Relaxed point defects in Ag3Cu3P2S8 (P1)

Each is one defect in a periodic cell, named by the atoms that it adds and removes. Nearby atoms may have rearranged, and its site needn't be the most stable one. Unless it was free, the lattice is the bulk crystal's, which may come from another functional.

Ag in place of one S atom (Ag13Cu12P8S31, charge +1), loosely relaxed in r2SCAN:
64
Lattice="6.2533 -6.3033 7.7084 -6.1558 6.42 7.7004 -6.269 -6.31 7.7058" pbc="T T T"
S -0.836 -1.099 2.038
P -0.071 -0.164 3.73
S -0.903 -1.074 5.383
Ag 0.164 -3.477 5.713
Cu -3.156 -0.912 5.686
S -3.769 -3.115 6.033
S 2.579 -3.116 6.001
S -3.669 3.286 5.997
S -3.668 0.293 7.587
S 2.492 -6.064 7.689
Ag -0.039 -5.978 7.725
P 3.177 -4.091 7.714
P -3.09 2.319 7.721
S -3.647 -6.005 7.775
P -3.195 -3.989 7.783
Ag -6.17 -0.055 7.8
S -1.121 -3.523 7.897
S 2.372 -3.133 9.382
Cu -3.812 -0.884 9.423
S -3.924 3.26 9.367
Cu 3.121 -7.288 9.544
S -4.013 -3.114 9.49
Ag -1.001 -1.445 9.474
Cu -3.132 -7.319 9.634
Cu 0.283 -3.836 9.582
Cu -6.199 3.179 9.578
Cu -6.279 -3.208 9.678
S -0.842 -7.405 9.817
S -7.163 -1.107 9.935
P -0.107 -0.156 11.345
S -6.926 1.922 11.374
S -4.261 -6.724 11.524
S 2.006 -6.693 11.482
P -0.076 -6.493 11.527
S -6.888 -4.501 11.452
S -0.632 -4.512 11.487
P -6.374 -0.041 11.548
Ag -3.107 1.977 11.482
Ag -3.164 -4.443 11.618
Ag 3.108 -4.396 11.567
S -4.301 -0.272 11.558
S -0.89 -0.869 13.147
S -0.863 -7.317 13.22
S -7.122 -0.784 13.319
Ag 0.05 -9.752 13.364
Cu -3.143 -7.158 13.506
Ag -6.184 -3.16 13.486
Ag 0.105 -3.154 13.496
Cu -3.13 -0.791 13.475
Cu -9.413 -0.739 13.516
S -3.7 -3.065 13.715
Ag -6.126 -6.035 14.877
S -3.725 -6.036 15.433
P -3.097 -4.031 15.438
S -1.058 -10.312 15.546
S -1.046 -4.038 15.526
S -7.313 -3.964 15.583
S -3.896 -3.03 17.07
Cu -6.159 -3.099 17.348
Cu -3.191 -7.222 17.35
S -6.88 -4.453 19.026
Ag -3.21 -4.395 19.155
S -4.278 -6.667 19.257
Ag -6.084 -6.212 22.942

Ag in place of one S atom (Ag13Cu12P8S31, charge -1), loosely relaxed in r2SCAN:
64
Lattice="6.2533 -6.3033 7.7084 -6.1558 6.42 7.7004 -6.269 -6.31 7.7058" pbc="T T T"
S -0.859 -1.064 2.102
P -0.092 -0.136 3.798
S -0.874 -1.083 5.439
Cu -3.128 -0.934 5.614
Ag 0.131 -3.58 5.811
S 2.558 -3.217 5.937
S -3.778 -3.144 5.949
S -3.72 3.323 6.024
S -3.805 0.327 7.424
S 2.468 -6.091 7.648
P 3.115 -4.101 7.692
P -3.282 -4.009 7.736
P -3.134 2.301 7.696
Ag -6.077 -6.146 7.821
S -3.564 -6.057 7.796
Ag -0.092 -5.924 7.76
Ag -6.275 -0.063 7.916
S -1.233 -3.416 7.961
S -4.299 -3.115 9.237
Cu -3.81 -0.798 9.257
S 2.303 -3.142 9.366
S -3.958 3.169 9.419
Cu 3.082 -7.28 9.53
Cu 0.22 -3.823 9.59
Cu -6.238 3.171 9.665
Cu -3.189 -7.433 9.757
Cu -6.51 -3.207 9.849
Ag -1.216 -1.56 9.826
S -0.885 -7.45 9.864
S -7.183 -1.064 10.01
Ag -3.207 1.347 11.071
Ag -3.289 -4.104 11.416
S -3.283 -1.139 11.358
S -7.033 1.98 11.428
S 1.963 -6.664 11.466
S -0.735 -4.55 11.463
P 0.005 -0.211 11.482
S -4.263 -6.551 11.565
P -0.13 -6.515 11.56
S -6.949 -4.482 11.615
Ag 3.037 -4.352 11.585
P -6.186 0.064 11.584
S -0.891 -7.32 13.265
S -7.102 -0.699 13.348
Ag 0.014 -9.77 13.421
Ag 0.014 -3.235 13.427
S -0.562 -0.803 13.414
Cu -3.2 -7.272 13.506
Cu -9.353 -0.748 13.529
Cu -2.85 -0.652 13.511
Ag -6.108 -2.983 13.557
S -3.64 -3.053 13.791
Ag -6.16 -6.042 14.993
S -3.741 -6.084 15.453
P -3.124 -4.065 15.473
S -1.138 -10.23 15.599
S -7.355 -3.958 15.591
S -1.072 -4.017 15.579
S -3.953 -3.032 17.08
Cu -3.177 -7.25 17.375
Cu -6.211 -3.169 17.425
S -6.893 -4.517 19.108
Ag -3.263 -4.337 19.131
S -4.167 -6.632 19.305

Ag in place of one S atom (Ag13Cu12P8S31, charge -3), relaxed in r2SCAN:
64
Lattice="6.2533 -6.3033 7.7084 -6.1558 6.42 7.7004 -6.269 -6.31 7.7058" pbc="T T T"
S -0.884 -1.3 2.11
P -0.142 -0.196 3.708
S -0.847 -0.883 5.506
Ag 0.189 -3.234 5.686
Cu -3.122 -0.821 5.689
S -3.752 -3.082 6.025
S 2.569 -2.793 6.074
S -3.943 3.255 6.1
Ag 0.029 -6.261 7.673
S -3.776 -6.077 7.679
P -3.129 -4.082 7.715
P 3.098 -4.114 7.669
S -1.065 -4.039 7.745
Ag -6.058 0.034 7.69
S -3.572 0.277 7.658
P -3.043 2.314 7.682
Ag -6.334 -6.125 7.866
S -3.874 -3.189 9.42
S 2.355 -3.106 9.413
S -3.805 3.219 9.404
Cu -3.148 -7.315 9.538
Cu 0.108 -3.197 9.522
Cu -3.12 -1.028 9.535
Cu -6.144 -3.207 9.583
Cu -6.054 3.055 9.595
Cu 3.078 -7.662 9.662
S -7.019 -1.079 9.824
S -0.83 -1.118 9.847
S -0.88 -7.562 9.876
S -7.218 -4.656 11.122
S -0.69 -4.526 11.225
S -4.19 -0.071 11.318
S -4.321 -6.688 11.412
P -0.096 -6.471 11.446
S -6.862 1.898 11.424
S 1.988 -6.712 11.464
P -6.286 -0.054 11.476
P -0.056 -0.089 11.49
Ag 2.822 -4.286 11.663
Ag -3.151 2.211 11.79
Ag -3.271 -4.322 11.878
Ag -9.337 1.655 11.903
Ag -5.75 -3.152 12.35
S -7.066 -0.988 13.128
S -0.891 -7.153 13.209
Cu -3.138 -0.292 13.244
Ag 0.021 -9.572 13.268
Ag -0.965 -3.176 13.277
S -0.912 -0.681 13.26
Cu -3.175 -6.86 13.403
Cu -9.346 -0.874 13.518
Ag -3.787 -2.704 13.964
S -7.271 -3.745 15.211
S -3.854 -0.668 15.322
S -1.054 -10.1 15.451
S -3.655 -6.203 15.554
Ag -6.148 -5.976 15.583
S -1.024 -4.074 15.609
P -3.151 -4.168 15.721
Cu -6.124 -3.302 17.14
Cu -3.044 -7.332 17.403
S -3.875 -3.428 17.544
S -6.888 -4.442 18.974
S -4.287 -6.821 19.276

Ag in place of one S atom (Ag13Cu12P8S31, charge -2, atomic moments summing to 0.7 μB), loosely relaxed in r2SCAN:
64
Lattice="6.2533 -6.3033 7.7084 -6.1558 6.42 7.7004 -6.269 -6.31 7.7058" pbc="T T T"
S -0.874 -1.299 2.129
P -0.137 -0.198 3.729
S -0.849 -0.887 5.521
Ag 0.177 -3.231 5.699
Cu -3.125 -0.838 5.714
S -3.746 -3.092 6.037
S 2.583 -2.825 6.017
S -3.959 3.246 6.082
P 3.106 -4.098 7.633
S -3.768 -6.095 7.672
P -3.118 -4.105 7.725
S -1.057 -4.073 7.746
Ag -6.078 0.047 7.692
S -3.592 0.275 7.669
P -3.066 2.308 7.673
Ag -6.318 -6.144 7.87
S -3.871 -3.194 9.43
S 2.356 -3.082 9.352
S -3.836 3.223 9.39
Cu -3.157 -7.325 9.542
Cu 0.116 -3.201 9.513
Cu -3.109 -1.027 9.532
Cu -6.148 -3.232 9.598
Cu -6.086 3.043 9.59
Cu 3.099 -7.642 9.723
S -7.019 -1.091 9.82
S -0.823 -1.126 9.846
S -0.89 -7.572 9.889
S -7.2 -4.65 11.141
S -0.699 -4.533 11.213
S -4.314 -6.664 11.418
S -4.178 -0.152 11.367
S -6.847 1.878 11.422
S 1.989 -6.689 11.492
P -0.098 -6.475 11.457
P -6.283 -0.077 11.48
P -0.04 -0.09 11.477
Ag 2.827 -4.256 11.618
Ag -3.161 2.186 11.698
Ag -3.281 -4.302 11.904
Ag -9.331 1.709 11.872
Ag -5.791 -3.187 12.473
S -7.052 -0.997 13.146
S -0.892 -7.157 13.22
Ag -0.897 -3.171 13.247
Ag 0.032 -9.572 13.279
S -0.89 -0.686 13.257
Cu -3.108 -0.193 13.3
Cu -3.185 -6.891 13.394
Cu -9.345 -0.901 13.501
Ag -3.735 -2.608 13.976
S -7.296 -3.743 15.211
S -1.062 -10.128 15.449
S -3.792 -0.612 15.374
Ag -6.123 0.09 15.423
S -3.694 -6.17 15.502
Ag -6.196 -5.983 15.578
S -1.067 -4.053 15.588
P -3.168 -4.151 15.681
Cu -6.157 -3.31 17.141
Cu -3.057 -7.301 17.355
S -3.897 -3.41 17.487
S -6.879 -4.446 18.984
S -4.263 -6.791 19.255

Cu in place of one S atom (Ag12Cu13P8S31, charge +1), loosely relaxed in r2SCAN:
64
Lattice="6.2533 -6.3033 7.7084 -6.1558 6.42 7.7004 -6.269 -6.31 7.7058" pbc="T T T"
S -0.815 -1.074 2.001
P -0.073 -0.152 3.713
S -0.911 -1.071 5.357
Cu -3.16 -0.894 5.69
Ag 0.109 -3.485 5.827
S 2.559 -3.132 5.997
S -3.685 3.305 6.007
S -3.762 -3.093 6.063
S -3.686 0.301 7.592
S 2.489 -6.065 7.693
Ag -0.054 -5.911 7.732
P 3.195 -4.099 7.703
Ag -6.188 -0.077 7.734
P -3.099 2.319 7.721
S -3.597 -5.949 7.795
P -3.194 -3.915 7.835
S -1.12 -3.304 8.04
S 2.424 -3.13 9.379
Cu -3.765 -0.863 9.444
S -3.928 3.272 9.365
Cu 3.138 -7.305 9.537
S -4.038 -3.079 9.536
Cu -3.139 -7.31 9.636
Cu 0.335 -3.801 9.642
Cu -0.881 -1.549 9.568
Cu -6.213 3.188 9.603
Cu -6.3 -3.19 9.664
S -0.842 -7.4 9.802
S -7.152 -1.073 9.935
P -0.134 -0.259 11.262
S -6.896 -4.488 11.442
S -6.936 1.957 11.417
S -4.262 -6.718 11.53
S 2.013 -6.706 11.473
P -0.068 -6.515 11.524
S -0.624 -4.535 11.511
Ag -3.098 1.997 11.467
Ag -3.154 -4.445 11.628
Ag 3.094 -4.401 11.605
S -4.306 -0.246 11.57
P -6.376 -0.012 11.556
S -0.921 -0.91 13.09
S -0.849 -7.398 13.194
Ag 0.081 -9.874 13.272
S -7.144 -0.756 13.323
Cu -3.126 -7.183 13.504
Ag 0.094 -3.162 13.535
Ag -6.198 -3.131 13.477
Cu -3.15 -0.801 13.485
Cu -9.453 -0.702 13.517
S -3.71 -3.071 13.72
Ag -6.146 -6.082 14.904
S -3.736 -6.04 15.414
P -3.104 -4.037 15.442
S -1.035 -10.308 15.514
S -1.053 -4.054 15.554
S -7.322 -3.981 15.554
S -3.903 -3.044 17.077
Cu -3.166 -7.204 17.318
Cu -6.174 -3.093 17.306
S -6.89 -4.543 18.93
S -4.303 -6.734 19.216
Ag -3.232 -4.454 19.152
Ag -6.048 -6.211 22.845

Cu in place of one S atom (Ag12Cu13P8S31, charge -1), loosely relaxed in r2SCAN:
64
Lattice="6.2533 -6.3033 7.7084 -6.1558 6.42 7.7004 -6.269 -6.31 7.7058" pbc="T T T"
S -0.884 -1.128 2.273
P -0.111 -0.042 3.855
S -0.89 -0.703 5.638
Ag 0.004 -3.014 5.805
Cu -3.192 -0.81 5.819
S 2.427 -3.668 5.879
S -3.806 -3.096 5.971
S -3.605 3.288 5.986
S -3.812 -6.076 7.698
P 3.079 -4.28 7.74
P -3.209 -4.07 7.694
S -3.824 0.338 7.703
P -3.055 2.296 7.713
S 2.529 -6.277 7.797
S -1.156 -4.074 7.779
S -3.988 -3.064 9.332
S 2.26 -3.292 9.373
S -3.853 3.31 9.362
Cu -0.014 -3.146 9.509
Cu -3.092 -0.859 9.546
Cu -3.214 -7.218 9.646
Cu -6.278 -3.125 9.56
Cu 3.096 -7.383 9.737
Cu -6.088 3.163 9.716
S -7.126 -1.004 9.785
S -0.787 -0.994 9.752
S -0.938 -7.462 9.928
Ag -2.967 1.771 11.169
S -0.679 -4.449 11.324
S -6.866 -4.367 11.417
P -0.007 -0.036 11.437
S -6.829 1.927 11.444
Ag -3.211 -4.322 11.497
S -4.255 -0.39 11.507
P -6.319 -0.058 11.483
S 1.931 -6.667 11.578
S -4.302 -6.633 11.591
P -0.164 -6.424 11.577
Ag 3.128 -4.435 11.554
S -0.817 -0.874 13.124
S -7.13 -0.84 13.204
Ag 0.209 -3.294 13.3
Cu -3.538 -7.796 13.422
S -1.304 -7.103 13.43
Cu -9.417 -0.71 13.422
Ag -0.091 -9.346 13.497
Cu -3.098 -0.804 13.482
Ag -6.154 -3.174 13.604
S -3.687 -2.998 13.677
Cu -2.8 -6.161 14.993
Ag -5.166 -7.03 15.431
Ag -0.083 -5.834 15.416
P -3.002 -3.998 15.39
Ag 0.048 0.008 15.413
S -1.146 -10.407 15.538
S -0.978 -3.417 15.507
Ag -6.151 0.022 15.461
S -7.302 -4.193 15.556
Cu -3.155 -7.414 17.144
S -3.916 -3.057 17.058
Cu -6.186 -3.093 17.185
S -4.194 -6.651 19.112
S -6.742 -4.35 19.093
Ag -3.129 -4.306 19.173

Cu in place of one S atom (Ag12Cu13P8S31, charge -3), loosely relaxed in r2SCAN:
64
Lattice="6.2533 -6.3033 7.7084 -6.1558 6.42 7.7004 -6.269 -6.31 7.7058" pbc="T T T"
S -0.886 -1.211 2.118
P -0.112 -0.156 3.744
S -0.847 -0.909 5.507
Ag 0.182 -3.274 5.699
Cu -3.127 -0.805 5.671
S -3.75 -3.08 6.046
S 2.566 -2.858 6.099
S -3.95 3.251 6.079
S -3.599 0.289 7.638
S -3.774 -6.091 7.675
P 3.093 -4.171 7.707
P -3.131 -4.095 7.733
Ag -6.095 0.044 7.658
P -3.061 2.326 7.678
Ag -6.324 -6.092 7.834
S -1.063 -4.057 7.766
S -3.864 -3.208 9.442
S 2.344 -3.117 9.417
S -3.826 3.23 9.402
Cu 0.096 -3.205 9.539
Cu -3.127 -1.039 9.491
Cu 3.077 -7.629 9.61
Cu -3.15 -7.317 9.552
Cu -6.085 3.124 9.589
Cu -6.141 -3.237 9.658
S -0.872 -7.525 9.847
S -7.044 -1.085 9.796
S -0.831 -1.108 9.825
S -7.108 -4.565 11.29
S -0.689 -4.515 11.266
S -4.217 -0.065 11.258
S -4.291 -6.66 11.44
S 1.993 -6.712 11.439
P -0.095 -6.462 11.438
P -6.315 -0.043 11.433
S -6.875 1.917 11.4
P -0.057 -0.071 11.461
Ag 2.889 -4.308 11.642
Ag -3.145 2.165 11.806
Ag -9.354 1.701 11.886
Ag -3.243 -4.316 12.079
Ag -5.573 -3.016 12.517
S -7.086 -0.966 13.094
Cu -3.164 -0.571 13.111
S -0.881 -7.19 13.192
S -0.915 -0.657 13.232
Ag 0.028 -9.625 13.299
Ag -0.997 -3.124 13.314
Cu -3.157 -6.925 13.435
Cu -9.372 -0.886 13.501
Cu -3.716 -2.763 14.098
S -7.291 -3.733 15.213
S -3.862 -0.847 15.212
Ag -6.067 0.169 15.295
S -1.072 -10.086 15.499
S -3.686 -6.171 15.529
Ag -6.183 -5.987 15.511
S -1.044 -4.056 15.617
P -3.178 -4.126 15.67
Cu -6.144 -3.267 17.132
Cu -3.08 -7.33 17.363
S -3.892 -3.41 17.509
S -6.895 -4.424 18.96
S -4.285 -6.789 19.25

Cu in place of one S atom (Ag12Cu13P8S31, charge -2, atomic moments summing to 0.8 μB), loosely relaxed in r2SCAN:
64
Lattice="6.2533 -6.3033 7.7084 -6.1558 6.42 7.7004 -6.269 -6.31 7.7058" pbc="T T T"
S -0.881 -1.225 2.136
P -0.118 -0.156 3.756
S -0.853 -0.897 5.521
Ag 0.147 -3.247 5.702
Cu -3.131 -0.82 5.709
S -3.725 -3.091 6.041
S 2.563 -2.893 6.002
S -3.97 3.25 6.045
P 3.098 -4.123 7.648
P -3.082 2.334 7.647
S -3.755 -6.108 7.665
P -3.11 -4.119 7.729
Ag -6.115 0.065 7.675
S -3.622 0.301 7.655
S -1.045 -4.096 7.761
Ag -6.284 -6.123 7.854
S -3.861 -3.21 9.427
S 2.336 -3.083 9.351
S -3.854 3.233 9.376
Cu 0.096 -3.204 9.531
Cu -3.117 -1.035 9.482
Cu -3.166 -7.325 9.561
Cu -6.142 -3.247 9.633
Cu -6.111 3.111 9.591
Cu 3.093 -7.624 9.706
S -7.035 -1.098 9.794
S -0.83 -1.113 9.829
S -0.892 -7.544 9.879
S -7.104 -4.561 11.272
S -0.699 -4.522 11.253
S -4.194 -0.164 11.311
S -4.296 -6.629 11.437
P -6.297 -0.069 11.442
S -6.861 1.888 11.399
S 1.99 -6.675 11.481
P -0.104 -6.469 11.461
P -0.043 -0.078 11.458
Ag 2.885 -4.267 11.589
Ag -3.167 2.148 11.666
Ag -9.345 1.725 11.856
Ag -3.249 -4.29 12.091
Ag -5.641 -3.101 12.638
S -7.064 -0.978 13.113
S -0.887 -7.187 13.218
S -0.878 -0.675 13.245
Cu -3.124 -0.399 13.216
Ag 0.06 -9.602 13.313
Ag -0.937 -3.135 13.285
Cu -3.18 -6.966 13.421
Cu -9.358 -0.907 13.48
Cu -3.666 -2.659 14.089
S -7.309 -3.741 15.242
S -3.791 -0.8 15.283
Ag -6.088 0.06 15.381
S -1.074 -10.132 15.473
S -3.72 -6.126 15.47
Ag -6.22 -6.005 15.524
P -3.196 -4.096 15.639
S -1.09 -4.026 15.601
Cu -6.175 -3.289 17.158
Cu -3.076 -7.287 17.304
S -3.914 -3.402 17.472
S -6.88 -4.431 18.992
S -4.264 -6.785 19.229

Cu in place of one P atom (Ag12Cu13P7S32, charge -4), loosely relaxed in r2SCAN:
64
Lattice="6.2533 -6.3033 7.7084 -6.1558 6.42 7.7004 -6.269 -6.31 7.7058" pbc="T T T"
S -0.906 -1.146 2.165
P -0.104 -0.149 3.814
S -0.922 -0.979 5.487
Ag 0.2 -3.339 5.821
S -3.77 -3.102 5.817
Cu -3.226 -0.963 5.787
S -3.73 3.116 5.945
S 2.656 -3.123 5.974
Ag 0.053 -6.079 7.71
S 2.56 -6.097 7.708
Cu -3.268 -4.202 7.726
P 3.214 -4.093 7.716
Ag -6.141 0 7.698
Ag -0.038 -0.038 7.696
S -3.644 0.179 7.716
P -3.134 2.204 7.693
S -1.022 -3.917 7.803
S -3.959 3.164 9.339
S 2.411 -3.072 9.367
Cu 0.192 -3.184 9.464
S -4.07 -3.003 9.456
Cu -3.191 -7.37 9.608
Cu 3.064 -7.304 9.625
Cu -6.218 3.147 9.61
Cu -6.252 -3.082 9.679
Cu -3.148 -0.991 9.667
S -0.909 -7.444 9.849
S -0.84 -1.14 9.873
S -7.143 -1.008 9.859
Ag -3.206 -4.436 11.206
S -0.661 -4.446 11.303
S -6.927 -4.492 11.384
Ag 3.087 -4.414 11.445
S -6.871 1.929 11.418
Ag -3.095 1.983 11.417
S -4.279 -6.732 11.53
S 1.944 -6.639 11.504
P -0.121 -6.403 11.467
P -0.057 -0.073 11.477
P -6.329 -0.034 11.521
S -4.249 -0.235 11.583
S -0.94 -7.158 13.209
S -7.149 -0.84 13.22
S -0.884 -0.846 13.197
Ag -6.17 -3.182 13.397
Ag 0.039 -3.235 13.373
Ag 0.091 -9.503 13.487
Cu -3.208 -7.108 13.505
Cu -9.428 -0.911 13.475
Cu -3.169 -0.875 13.489
S -3.677 -3.136 13.62
S -3.782 -6.001 15.414
P -3.137 -4.011 15.394
Ag -12.305 0.034 15.387
S -9.904 0.047 15.407
S -7.34 -3.964 15.504
S -1.083 -3.96 15.514
S -1.031 -10.356 15.573
S -3.953 -3.039 17.025
Cu -3.156 -7.15 17.308
Cu -6.221 -3.134 17.313
S -6.853 -4.403 19.11
S -4.239 -6.63 19.239
Ag -3.179 -4.255 19.215

Cu in place of one P atom (Ag12Cu13P7S32, charge -3, atomic moments summing to 0.8 μB), loosely relaxed in r2SCAN:
64
Lattice="6.2533 -6.3033 7.7084 -6.1558 6.42 7.7004 -6.269 -6.31 7.7058" pbc="T T T"
S -0.909 -1.16 2.175
P -0.105 -0.159 3.82
S -0.904 -0.989 5.501
Ag 0.189 -3.37 5.744
S -3.72 -3.159 5.814
Cu -3.219 -0.985 5.803
S -3.71 3.109 5.935
S 2.645 -3.129 5.978
Ag -0.004 -6.124 7.657
S 2.528 -6.074 7.726
Cu -3.173 -4.14 7.746
P 3.201 -4.081 7.725
Ag -6.16 0.014 7.703
Ag -0.011 -0.024 7.693
S -3.657 0.185 7.735
P -3.118 2.205 7.686
Ag -6.12 6.352 7.705
S -0.961 -3.883 7.794
S -3.939 3.211 9.309
S 2.398 -3.062 9.37
Cu -3.21 -7.317 9.544
Cu 0.167 -3.129 9.5
S -4.064 -3.01 9.491
Cu 3.065 -7.295 9.624
Cu -6.194 3.153 9.589
Cu -6.251 -3.129 9.725
Cu -3.148 -0.988 9.699
S -0.91 -7.438 9.834
S -0.845 -1.1 9.879
S -7.128 -1.032 9.865
Ag -3.173 -4.455 11.231
S -0.64 -4.455 11.306
S -6.942 -4.507 11.416
Ag 3.065 -4.439 11.415
S -6.875 1.916 11.381
Ag -3.102 2.009 11.389
S -4.287 -6.734 11.521
S 1.954 -6.683 11.532
P -0.118 -6.419 11.467
P -0.06 -0.064 11.494
P -6.329 -0.044 11.519
S -4.25 -0.215 11.602
S -0.932 -7.185 13.2
S -7.169 -0.851 13.211
S -0.892 -0.852 13.203
Ag -6.157 -3.181 13.409
Ag 0.058 -3.229 13.375
Ag 0.12 -9.52 13.514
Cu -3.205 -7.137 13.489
Cu -9.474 -0.928 13.5
Cu -3.178 -0.863 13.518
S -3.677 -3.124 13.625
S -3.761 -6.01 15.404
P -3.13 -4.017 15.388
S -9.983 0.136 15.364
S -7.332 -3.974 15.505
S -1.079 -3.959 15.502
S -1.04 -10.332 15.587
S -3.948 -3.039 17.019
Cu -3.144 -7.15 17.309
Cu -6.219 -3.135 17.311
S -6.85 -4.393 19.124
S -4.25 -6.645 19.24
Ag -3.184 -4.286 19.157

P in place of one Ag atom (Ag11Cu12P9S32, charge +2), loosely relaxed in r2SCAN:
64
Lattice="6.2533 -6.3033 7.7084 -6.1558 6.42 7.7004 -6.269 -6.31 7.7058" pbc="T T T"
S -0.895 -1.106 2.133
P -0.282 -0.044 3.773
S -0.927 -0.855 5.513
Ag 0.063 -3.225 5.667
Cu -3.241 -0.869 5.806
S -3.74 -3.147 5.888
S 2.518 -3.097 5.948
S -3.755 3.232 6.009
P -3.144 -4.122 7.608
S -3.766 -6.105 7.677
S 2.501 -6.091 7.662
P 3.082 -4.074 7.686
S -1.107 -4.013 7.745
S -3.678 0.285 7.739
P -3.095 2.299 7.731
Ag -6.164 0.105 7.8
S -3.973 -3.136 9.24
S 2.21 -3.114 9.325
S -3.9 3.308 9.383
Cu -3.082 -7.272 9.606
Cu 3.023 -7.285 9.568
Cu -6.199 -3.207 9.583
Cu -0.063 -3.235 9.606
Cu -3.141 -0.997 9.618
Cu -6.156 3.197 9.637
S -0.811 -7.513 9.822
S -7.103 -1.106 9.845
S -0.857 -1.114 9.835
S -0.904 -4.54 11.337
S -6.98 -4.386 11.35
S -6.849 1.862 11.379
P -0.113 -6.566 11.502
S 1.974 -6.578 11.517
S -3.898 -6.355 11.53
P -3.16 -4.387 11.506
Ag 2.989 -4.215 11.479
S -4.227 -0.371 11.531
P -6.308 -0.109 11.494
P -0.065 -0.128 11.491
Ag -3.182 1.942 11.461
S -7.127 -0.91 13.2
S -0.863 -0.928 13.208
S -0.797 -7.273 13.274
Ag 0.045 -3.322 13.336
Ag 0.049 -9.716 13.398
Ag -6.112 -3.259 13.382
Cu -3.057 -7.155 13.485
Cu -3.139 -0.906 13.476
Cu -9.401 -0.844 13.473
S -3.691 -3.154 13.777
Ag -6.145 0.121 15.319
S -3.688 -6.064 15.443
S -1.148 -10.276 15.516
Ag -6.196 -6.184 15.47
P -3.066 -4.081 15.522
S -7.321 -3.891 15.492
S -1.03 -3.919 15.546
S -3.895 -3.075 17.14
Cu -3.142 -7.284 17.33
Cu -6.155 -3.228 17.331
S -6.914 -4.478 19.073
S -4.259 -6.692 19.233
Ag -3.13 -4.417 19.186
Ag -6.177 -6.139 23.036

P in place of one Cu atom (Ag12Cu11P9S32, charge +2), loosely relaxed in r2SCAN:
64
Lattice="6.2533 -6.3033 7.7084 -6.1558 6.42 7.7004 -6.269 -6.31 7.7058" pbc="T T T"
S -0.878 -1.116 2.061
P -0.107 -0.184 3.726
Ag 0.191 -3.249 5.546
S -0.897 -0.899 5.459
Cu -3.179 -0.873 5.805
S -3.614 -3.149 5.944
S 2.674 -3.174 5.971
S -3.738 3.31 6.04
Ag -6.173 -6.14 7.628
S 2.592 -6.069 7.738
S -3.665 -6.049 7.712
P -2.924 -4.089 7.651
S -0.87 -4.084 7.664
Ag 0.004 0.076 7.745
S -3.733 0.303 7.689
P -3.115 2.303 7.724
P 2.997 -4.054 7.775
S -3.614 -3.078 9.257
S 2.224 -3.068 9.39
S -3.915 3.276 9.383
Cu -3.052 -0.856 9.535
Cu -6.179 3.184 9.536
Cu 3.07 -7.352 9.604
Cu -3.171 -7.288 9.607
Cu -0.03 -3.217 9.578
S -0.901 -7.518 9.854
P -6.448 -3.188 9.895
S -7.3 -1.122 9.861
S -0.812 -1.087 9.898
S -6.846 1.82 11.298
Ag -3.105 1.808 11.31
S -0.667 -4.534 11.356
S 1.958 -6.769 11.53
S -4.306 -6.598 11.486
P -0.121 -6.508 11.488
S -7.333 -4.504 11.475
Ag -3.194 -4.308 11.454
S -4.241 -0.454 11.494
P -0.038 -0.071 11.542
Ag 2.631 -4.349 11.617
P -6.282 -0.108 11.561
S -0.928 -7.311 13.203
S -7.108 -0.904 13.23
S -0.838 -0.844 13.28
Cu -3.204 -7.181 13.433
Ag -6.163 -3.297 13.364
Ag 0.052 -3.244 13.371
Ag 0.165 -9.657 13.513
Cu -9.376 -0.778 13.504
Cu -3.127 -0.81 13.488
S -3.718 -3.066 13.676
Ag 0.035 -6.249 15.325
S -3.763 -6.033 15.342
P -3.127 -4.042 15.401
S -1.078 -3.984 15.499
S -7.336 -3.936 15.508
Ag -6.084 -0.044 15.462
S -1.051 -10.144 15.778
S -3.934 -3.076 17.051
Cu -3.291 -7.178 17.25
Cu -6.187 -3.21 17.324
Ag -3.139 -4.333 19.146
S -6.856 -4.407 19.152
S -4.237 -6.629 19.266

P in place of one Cu atom (Ag12Cu11P9S32, charge +1, atomic moments summing to 0.6 μB), loosely relaxed in r2SCAN:
64
Lattice="6.2533 -6.3033 7.7084 -6.1558 6.42 7.7004 -6.269 -6.31 7.7058" pbc="T T T"
S -0.854 -1.195 2.096
P -0.071 -0.383 3.827
S -0.866 -1.21 5.51
Ag 0.3 -3.494 5.82
Cu -3.148 -0.964 5.788
S -3.682 -3.198 5.989
S 2.733 -3.188 6.029
S -3.676 3.25 5.968
Ag -0.018 0.003 7.617
Ag -6.236 -6.206 7.674
S -3.725 -6.099 7.741
P -3.067 -4.113 7.738
S -3.679 0.274 7.655
P -3.08 2.272 7.684
S 2.572 -6.07 7.777
P 3.042 -4.05 7.845
S -1.019 -4.095 7.86
S -3.892 -3.12 9.323
S -3.914 3.245 9.32
S 2.222 -3.019 9.42
Cu 3.097 -7.352 9.645
Cu -3.131 -7.341 9.607
Cu -3.125 -0.935 9.556
S -7.206 -0.629 9.598
Cu -6.176 3.119 9.591
Cu -0.031 -3.175 9.677
S -0.841 -7.457 9.791
S -0.847 -1.053 9.877
P -6.841 -2.988 10.019
Ag -3.098 1.83 11.276
S -0.698 -4.526 11.403
Ag -3.263 -4.44 11.423
P -6.347 0.018 11.404
S -6.826 1.993 11.438
S -4.256 -6.806 11.539
S 1.998 -6.696 11.541
P -0.087 -6.482 11.462
Ag 2.997 -4.357 11.489
S -4.291 -0.374 11.466
P -0.067 -0.042 11.523
S -6.991 -4.738 11.554
S -7.17 -0.919 13.04
S -0.903 -7.337 13.153
S -0.876 -0.82 13.251
Ag -6.153 -3.244 13.405
Ag 0.115 -3.208 13.359
Cu -3.162 -7.199 13.507
Cu -9.408 -0.798 13.514
Cu -3.182 -0.767 13.471
Ag 0.105 -9.693 13.568
S -3.702 -3.046 13.636
Ag 0.12 -6.035 15.029
Ag -6.118 -0.001 15.219
S -3.778 -5.986 15.335
P -3.125 -3.998 15.373
S -7.304 -3.97 15.51
S -1.088 -3.853 15.475
S -1.05 -10.131 15.849
S -3.941 -3.06 17.038
Cu -3.241 -7.058 17.285
Cu -6.196 -3.166 17.32
S -6.862 -4.371 19.142
Ag -3.129 -4.321 19.142
S -4.266 -6.614 19.27
